Relaxed structures: Fm-3m LiBr(100) on Fm-3m MnSe(100)

2 cells of LiBr(100) on 1 of MnSe(100), with [011] along [011]; the film is strained by −0.7% and −0.9% in the plane and +0.8% along its normal. The learned potential PET-MAD placed the film on the substrate, for up to three pairs of terminations. DFT then relaxed up to 6 Å on each side of the interface, with the rest of the substrate held and the rest of the film rigid, and the same atoms of each slab alone.

The interface (14 Br, 14 Li, 18 Mn and 18 Se atoms), relaxed in r2SCAN+rVV10:
64
Lattice="3.8196 0 0 0 7.63 0 0 0 56" pbc="T T F"
Se 1.908 1.881 7.498
Se 1.908 5.695 7.499
Mn 3.817 3.79 7.722
Mn 3.817 7.606 7.722
Mn 1.91 1.881 10.25
Mn 1.91 5.696 10.251
Se 0 3.786 10.358
Se 0 7.6 10.359
Se 1.91 1.88 13.065
Mn 0 3.788 13.065
Se 1.91 5.695 13.065
Mn 0 7.603 13.065
Mn 1.91 1.885 15.765
Se 0 3.792 15.765
Mn 1.91 5.7 15.765
Se 0 7.607 15.765
Se 1.91 1.889 18.464
Mn 0 3.797 18.464
Se 1.91 5.704 18.464
Mn 0 7.612 18.464
Mn 1.91 1.894 21.163
Se 0 3.801 21.163
Mn 1.91 5.709 21.163
Se 0 7.616 21.163
Se 1.91 1.898 23.862
Mn 0 3.806 23.862
Se 1.91 5.713 23.862
Mn 0 7.621 23.862
Mn 1.911 1.887 26.616
Se 0.002 3.799 26.567
Mn 1.912 5.702 26.616
Se 0.002 7.614 26.567
Mn 0 0.017 29.228
Mn 0 3.832 29.227
Se 1.91 1.912 29.32
Se 1.91 5.727 29.32
Li 1.912 1.906 32.017
Li 1.913 5.721 32.018
Br 0.002 3.811 32.09
Br 0.002 7.626 32.091
Li 3.813 0 34.845
Br 1.905 1.906 34.812
Li 3.811 3.814 34.843
Br 1.907 5.721 34.811
Li 1.907 1.906 37.55
Br 3.816 3.814 37.55
Li 1.907 5.721 37.55
Br 3.816 7.629 37.55
Br 1.907 1.906 40.291
Li 3.816 3.814 40.291
Br 1.907 5.721 40.291
Li 3.816 7.629 40.291
Li 1.907 1.906 43.033
Br 3.816 3.814 43.033
Li 1.907 5.721 43.033
Br 3.816 7.629 43.033
Br 1.91 1.903 45.729
Br 1.91 5.718 45.729
Li 0.009 0.005 45.815
Li 0.009 3.82 45.815
Li 1.907 1.907 48.297
Li 1.907 5.722 48.297
Br 3.817 3.809 48.538
Br 3.817 7.625 48.538

The strained slab of Fm-3m LiBr(100) alone (14 Br and 14 Li atoms), relaxed in r2SCAN+rVV10:
28
Lattice="3.8196 0 0 0 7.63 0 0 0 30.24" pbc="T T F"
Br 3.815 3.808 6.868
Br 0.014 7.62 6.868
Li 1.905 1.919 7.12
Li 1.907 5.729 7.112
Li 0.002 0.001 9.578
Li 0.003 3.82 9.581
Br 1.914 1.904 9.682
Br 1.906 5.717 9.686
Li 1.909 1.906 12.384
Br 3.818 3.814 12.384
Li 1.909 5.721 12.384
Br 3.818 7.629 12.384
Br 1.909 1.906 15.125
Li 3.818 3.814 15.125
Br 1.909 5.721 15.125
Li 3.818 7.629 15.125
Li 1.909 1.906 17.867
Br 3.818 3.814 17.867
Li 1.909 5.721 17.867
Br 3.818 7.629 17.867
Li 0.011 0.005 20.649
Br 1.912 1.903 20.563
Li 0.011 3.82 20.649
Br 1.912 5.718 20.563
Li 1.909 1.907 23.131
Li 1.909 5.722 23.131
Br 3.818 3.81 23.372
Br 3.818 7.625 23.372
